Relaxed point defects in Al2S3 (R3m)

Each is one defect in a periodic cell, named by the atoms that it adds and removes. Nearby atoms may have rearranged, and its site needn't be the most stable one. Unless it was free, the lattice is the bulk crystal's, which may come from another functional.

One Al vacancy (Al35S54, charge -3), loosely relaxed in r2SCAN+rVV10:
89
Lattice="-5.3443 -9.2566 0 5.3443 -9.2566 0 1.7814 -5.1426 17.7712" pbc="T T T"
Al 0.104 -16.516 1.121
Al -1.769 -13.367 1.127
Al 1.788 -13.389 1.109
Al -0.008 -10.276 1.113
Al 3.583 -10.276 1.111
Al -3.559 -10.173 1.131
Al -1.87 -7.255 1.123
Al 1.787 -7.207 1.125
Al 0.002 -4.113 1.127
S 0.019 -14.38 2.534
S -1.763 -11.299 2.54
S 1.795 -11.3 2.527
S -3.552 -8.223 2.455
S 0.009 -8.225 2.535
S 3.574 -8.225 2.531
S -1.779 -5.124 2.537
S 0.005 -2.043 2.539
S 1.793 -5.134 2.562
Al 1.806 -11.292 4.731
Al 0.029 -14.496 4.761
Al 3.577 -14.497 4.763
Al -1.855 -11.242 4.768
Al 5.468 -11.24 4.766
Al -0.086 -8.16 4.765
Al 3.696 -8.155 4.76
Al 1.804 -5.132 4.775
S 0.052 -16.446 5.708
S -1.738 -13.35 5.662
S 1.802 -13.352 5.67
S -3.537 -10.264 5.729
S 0.02 -10.268 5.674
S 3.592 -10.263 5.667
S -1.785 -7.192 5.711
S 1.805 -7.209 5.654
S 0.003 -4.093 5.658
S -0.022 -18.54 9.062
S -1.804 -15.447 9.077
S 1.762 -15.445 9.065
S -3.579 -12.374 9.079
S -0.019 -12.367 9.077
S 3.546 -12.367 9.072
S -1.795 -9.285 9.064
S 1.763 -9.281 9.07
S -0.011 -6.19 9.074
Al 1.763 -19.565 10.172
Al -0.017 -16.482 10.171
Al 3.544 -16.481 10.166
Al -1.8 -13.396 10.202
Al 1.764 -13.397 10.19
Al 5.327 -13.395 10.195
Al -0.02 -10.308 10.189
Al 3.547 -10.308 10.186
Al 1.764 -7.223 10.192
S 1.769 -17.49 11.66
S -0.011 -14.405 11.68
S 3.55 -14.404 11.672
S -1.794 -11.318 11.678
S 1.771 -11.317 11.673
S 5.33 -11.318 11.673
S -0.013 -8.233 11.669
S 3.551 -8.235 11.672
S 1.768 -5.149 11.689
Al 1.773 -17.473 13.853
Al -0.005 -14.387 13.875
Al 3.557 -14.383 13.865
Al -1.788 -11.299 13.874
Al 1.778 -11.298 13.867
Al 5.334 -11.299 13.867
Al -0.005 -8.216 13.862
Al 3.556 -8.219 13.866
Al 1.774 -5.13 13.883
S 1.771 -19.523 14.815
S -0.005 -16.449 14.816
S 3.555 -16.443 14.811
S -1.786 -13.355 14.826
S 1.779 -13.353 14.82
S 5.333 -13.352 14.823
S -0.001 -10.268 14.818
S 3.557 -10.271 14.828
S 1.776 -7.193 14.821
S 1.792 -17.482 17.729
S 0.038 -14.423 17.658
S 3.568 -14.404 17.727
S -1.775 -11.277 17.652
S 0.003 -8.227 17.729
S 1.752 -5.169 17.65
S 0.024 -20.581 17.758
S -1.776 -17.474 17.758
S 1.773 -11.323 17.754

One Al vacancy (Al35S54, charge -1), relaxed in r2SCAN+rVV10:
89
Lattice="-5.3443 -9.2566 0 5.3443 -9.2566 0 1.7814 -5.1426 17.7712" pbc="T T T"
S 3.54 -12.34 0.023
S 1.692 -9.257 -0.001
S 3.552 -6.179 0.021
S 0 -18.501 0.113
S 1.762 -15.458 0.109
S -1.925 -9.189 0.215
Al -1.813 -13.354 1.14
Al 1.731 -13.342 1.134
Al 3.496 -10.273 1.144
Al 1.736 -7.198 1.149
Al -3.65 -10.442 1.161
Al -0.06 -10.264 1.225
Al -1.71 -7.07 1.183
Al -0.036 -4.109 1.213
Al -0.064 -16.433 1.275
S -0.055 -14.255 2.541
S 3.408 -8.247 2.545
S -1.84 -11.29 2.641
S 1.762 -11.298 2.601
S -0.052 -8.187 2.643
S -1.781 -5.125 2.637
S 1.779 -5.137 2.615
S -0.011 -2.07 2.632
S 1.291 -17.22 3.132
Al 0.134 -14.399 4.712
Al 3.651 -8.293 4.718
Al 1.867 -11.331 4.811
Al 1.874 -5.178 4.827
Al -1.788 -11.308 4.882
Al -0.006 -8.196 4.883
Al -1.657 -5.285 4.874
Al 0.211 -2.058 4.866
S 0.441 -16.673 4.968
S 1.88 -13.402 5.744
S 0.086 -10.314 5.749
S 3.67 -10.309 5.74
S -1.639 -13.464 5.758
S 1.937 -7.245 5.753
S 0.099 -4.146 5.767
S -3.465 -10.341 5.851
S -1.678 -7.219 5.851
S -0.011 -18.523 8.991
S -1.784 -15.447 8.998
S 1.767 -15.443 8.988
S -3.569 -12.367 9.003
S -0.008 -12.356 8.996
S 3.558 -12.357 8.995
S -1.784 -9.273 8.998
S 1.774 -9.27 8.999
S 0.002 -6.182 9.007
Al 1.776 -19.559 10.1
Al -0.004 -16.474 10.122
Al 3.556 -16.472 10.101
Al -1.789 -13.386 10.119
Al 1.774 -13.388 10.109
Al 5.34 -13.387 10.123
Al -0.009 -10.298 10.118
Al 3.557 -10.299 10.114
Al 1.774 -7.215 10.123
S 1.775 -17.48 11.598
S -0.007 -14.394 11.594
S 3.553 -14.395 11.598
S -1.788 -11.311 11.6
S 1.775 -11.31 11.595
S 5.339 -11.308 11.597
S -0.006 -8.224 11.602
S 3.556 -8.224 11.602
S 1.781 -5.141 11.608
Al 1.769 -17.459 13.788
Al -0.018 -14.37 13.78
Al 3.549 -14.375 13.788
Al -1.794 -11.291 13.787
Al 1.767 -11.29 13.784
Al 5.336 -11.291 13.787
Al -0.012 -8.203 13.789
Al 3.549 -8.201 13.79
Al 1.772 -5.118 13.795
S 3.552 -10.262 14.748
S 1.771 -19.516 14.759
S -0.014 -16.422 14.755
S 3.551 -16.43 14.754
S -1.792 -13.344 14.767
S 1.762 -13.346 14.754
S 5.331 -13.347 14.759
S -0.013 -10.261 14.756
S 1.768 -7.174 14.763
S 3.522 -8.28 17.749
S 1.729 -17.428 17.765
S 1.789 -11.276 17.76

One Al vacancy (Al35S54, charge +1), relaxed in r2SCAN+rVV10:
89
Lattice="-5.3443 -9.2566 0 5.3443 -9.2566 0 1.7814 -5.1426 17.7712" pbc="T T T"
S 1.781 -9.263 0
S -3.566 -6.176 0
S -0.001 -6.179 0.005
S 3.561 -6.181 0.009
S -1.779 -3.09 -0.001
S 1.778 -3.093 0
S -0.001 -0.005 0.001
Al 0.001 -16.466 1.132
Al -1.785 -13.375 1.131
Al 1.78 -13.374 1.124
Al -3.565 -10.291 1.121
Al -0.006 -10.291 1.12
Al 3.564 -10.29 1.126
Al -1.785 -7.21 1.124
Al 1.779 -7.209 1.136
Al -0.001 -4.118 1.131
S 0 -14.389 2.597
S -1.782 -11.309 2.587
S 1.782 -11.304 2.583
S -3.558 -8.218 2.585
S -0.002 -8.219 2.584
S 3.564 -8.221 2.597
S -1.781 -5.133 2.593
S 1.783 -5.134 2.601
S 0.002 -2.048 2.589
Al 1.793 -17.451 4.771
Al 0.004 -14.377 4.788
Al 3.568 -14.372 4.783
Al -1.777 -11.299 4.772
Al 1.784 -11.29 4.77
Al 5.352 -11.289 4.776
Al -0.001 -8.196 4.77
Al 3.567 -8.203 4.787
Al 1.787 -5.121 4.791
S -3.549 -10.253 5.735
S -0.002 -10.254 5.732
S 0.013 -16.436 5.757
S -1.776 -13.346 5.785
S 1.786 -13.341 5.76
S 3.567 -10.265 5.75
S -1.775 -7.169 5.765
S 1.778 -7.18 5.758
S 0.006 -4.085 5.764
S -1.781 -16.243 8.817
S 0.101 -19.236 8.851
S -4.051 -11.788 8.876
S 0.48 -11.804 8.876
S 1.658 -9.995 8.851
S 1.689 -15.426 8.996
S 0.091 -6.162 8.993
S 3.561 -12.583 9.09
S -1.784 -9.196 9.083
Al 3.563 -16.366 10.065
Al 1.777 -13.405 10.241
Al 5.343 -13.402 10.244
Al 3.559 -10.576 10.241
Al -0.079 -16.213 10.312
Al 1.861 -6.94 10.31
Al 1.917 -19.441 10.433
Al -0.135 -10.181 10.428
S -0.081 -14.238 11.497
S 3.563 -8.344 11.549
S 1.87 -4.971 11.493
S 1.691 -17.395 11.585
S 0.101 -8.133 11.58
S 3.565 -14.421 11.652
S 1.758 -11.305 11.735
S 5.367 -11.304 11.738
S -1.78 -11.213 11.691
Al -0.001 -14.374 13.695
Al 1.789 -5.114 13.694
Al 1.75 -17.503 13.813
Al 3.567 -8.293 13.775
Al 0.039 -8.246 13.807
Al 3.566 -14.435 13.857
Al -1.778 -11.276 13.882
Al 1.807 -11.336 13.933
Al 5.323 -11.335 13.936
S 3.568 -16.513 14.74
S -0.029 -16.427 14.685
S -1.778 -13.379 14.723
S 1.817 -7.168 14.68
S 1.769 -19.523 14.828
S 1.762 -13.428 14.784
S 5.37 -13.427 14.783
S 0.02 -10.265 14.825
S 3.564 -10.277 14.882
S 1.776 -17.491 17.769
S -0.005 -14.408 17.766

One Al vacancy (Al35S54, charge -2, atomic moments summing to 0.7 μB), relaxed in r2SCAN+rVV10:
89
Lattice="-5.3443 -9.2566 0 5.3443 -9.2566 0 1.7814 -5.1426 17.7712" pbc="T T T"
Al -1.764 -13.369 1.148
Al 1.791 -13.364 1.127
Al 0.008 -10.28 1.147
Al 3.572 -10.28 1.147
Al 1.791 -7.205 1.144
Al 0.003 -4.113 1.149
Al 0.013 -16.437 1.163
Al -3.554 -10.316 1.18
Al -1.774 -7.178 1.165
S -3.551 -8.217 2.432
S 0.018 -14.371 2.56
S -1.758 -11.315 2.577
S 1.795 -11.297 2.557
S 0.021 -8.219 2.56
S 3.568 -8.219 2.56
S -1.773 -5.115 2.561
S 1.795 -5.135 2.588
S 0.004 -2.058 2.576
Al 0.023 -14.487 4.793
Al 3.58 -14.489 4.794
Al -1.852 -11.261 4.812
Al 1.803 -11.296 4.769
Al 5.459 -11.26 4.812
Al -0.071 -8.167 4.795
Al 3.674 -8.166 4.793
Al 1.802 -5.138 4.807
S 0.097 -16.484 5.637
S -1.837 -7.228 5.641
S -1.742 -13.363 5.706
S 1.802 -13.357 5.696
S 0.017 -10.27 5.698
S 3.589 -10.269 5.698
S -3.54 -10.242 5.711
S 1.802 -7.209 5.699
S 0.002 -4.106 5.704
S -0.022 -18.539 9.039
S -1.803 -15.45 9.044
S 1.764 -15.447 9.038
S -3.581 -12.371 9.046
S -0.018 -12.365 9.045
S 3.545 -12.365 9.046
S -1.795 -9.282 9.04
S 1.763 -9.28 9.046
S -0.015 -6.192 9.045
Al 1.764 -19.565 10.146
Al -0.017 -16.481 10.145
Al 3.543 -16.481 10.146
Al -1.801 -13.395 10.163
Al 1.763 -13.397 10.161
Al 5.327 -13.395 10.164
Al -0.021 -10.308 10.162
Al 3.547 -10.308 10.162
Al 1.763 -7.223 10.163
S 1.768 -17.489 11.639
S -0.015 -14.404 11.645
S 3.549 -14.404 11.648
S -1.795 -11.32 11.648
S 1.768 -11.319 11.648
S 5.332 -11.319 11.647
S -0.013 -8.233 11.647
S 3.55 -8.232 11.647
S 1.768 -5.148 11.653
Al 1.775 -17.469 13.828
Al -0.008 -14.383 13.833
Al 3.556 -14.385 13.838
Al -1.788 -11.298 13.837
Al 1.774 -11.298 13.838
Al 5.338 -11.299 13.837
Al -0.006 -8.212 13.837
Al 3.555 -8.213 13.836
Al 1.775 -5.127 13.841
S 1.774 -19.523 14.796
S -0.006 -16.439 14.796
S 3.555 -16.441 14.796
S -1.787 -13.354 14.803
S 1.773 -13.355 14.8
S 5.338 -13.354 14.803
S -0.006 -10.268 14.799
S 3.557 -10.268 14.798
S 1.776 -7.184 14.803
S 1.788 -17.473 17.749
S 3.571 -14.4 17.746
S -1.772 -11.295 17.736
S 0.012 -8.217 17.75
S 0.006 -20.567 17.759
S -1.772 -17.497 17.762
S -3.55 -14.403 17.767
S 0.002 -14.4 17.768
S 1.794 -11.31 17.758

One Al vacancy (Al35S54, atomic moments summing to 0.7 μB), loosely relaxed in r2SCAN+rVV10:
89
Lattice="-5.3443 -9.2566 0 5.3443 -9.2566 0 1.7814 -5.1426 17.7712" pbc="T T T"
S -0.02 -12.321 0.039
S 1.73 -9.269 0.043
S -1.756 -15.46 0.07
S 3.554 -12.354 0.052
S 0.03 -18.49 0.188
S 1.768 -15.505 0.203
S -1.871 -9.219 0.196
Al -3.602 -10.467 1.124
Al -1.647 -7.097 1.142
Al -1.798 -13.375 1.165
Al 1.763 -13.349 1.204
Al -0.027 -10.282 1.249
Al 3.517 -10.292 1.198
Al 1.762 -7.2 1.178
Al -0.017 -4.113 1.215
Al -0.065 -16.444 1.373
S -0.04 -14.253 2.617
S 3.412 -8.249 2.618
S 1.784 -5.129 2.64
S -1.829 -11.275 2.661
S 1.778 -11.304 2.651
S -0.055 -8.188 2.665
S -1.772 -5.136 2.659
S 0.01 -2.049 2.654
S 1.253 -17.176 3.363
Al 0.078 -14.358 4.802
Al 3.581 -8.277 4.802
Al -1.798 -11.293 4.901
Al 1.847 -11.325 4.863
Al -0.022 -8.193 4.904
Al -1.699 -5.254 4.894
Al 1.838 -5.157 4.857
Al 0.158 -2.039 4.885
S 0.335 -16.62 5.158
S -1.701 -13.419 5.816
S 1.854 -13.391 5.801
S 0.06 -10.299 5.783
S 3.642 -10.3 5.798
S 1.873 -7.214 5.81
S 0.064 -4.125 5.798
S -3.495 -10.294 5.861
S -1.72 -7.214 5.874
S -1.78 -15.451 8.946
S 1.767 -15.448 8.947
S 3.555 -12.359 8.949
S -0.009 -18.526 8.95
S -3.569 -12.36 8.956
S -0.005 -12.359 8.951
S -1.785 -9.277 8.958
S 1.774 -9.277 8.952
S -0.008 -6.19 8.961
Al 1.776 -19.553 10.073
Al -0.004 -16.477 10.082
Al 3.547 -16.482 10.071
Al -1.779 -13.391 10.074
Al 1.773 -13.392 10.071
Al 5.329 -13.381 10.08
Al -0.008 -10.303 10.08
Al 3.556 -10.302 10.074
Al 1.78 -7.225 10.074
S 3.557 -14.396 11.55
S 5.343 -11.307 11.549
S 1.779 -5.137 11.543
S 1.775 -17.48 11.559
S -0.005 -14.396 11.551
S -1.787 -11.312 11.552
S 1.779 -11.311 11.55
S -0.004 -8.222 11.554
S 3.558 -8.221 11.554
Al -0.009 -14.377 13.742
Al 3.557 -14.381 13.744
Al -1.788 -11.295 13.742
Al 1.774 -11.294 13.741
Al 5.346 -11.296 13.743
Al -0.006 -8.208 13.745
Al 3.558 -8.205 13.745
Al 1.777 -5.121 13.737
Al 1.778 -17.465 13.75
S 1.779 -19.522 14.724
S -0.005 -16.43 14.72
S 3.559 -16.435 14.719
S 1.773 -13.351 14.715
S 5.341 -13.353 14.717
S -1.789 -13.35 14.722
S -0.008 -10.266 14.719
S 3.562 -10.267 14.706
S 1.776 -7.174 14.718
S 1.831 -11.279 17.76
S 3.546 -8.305 17.752
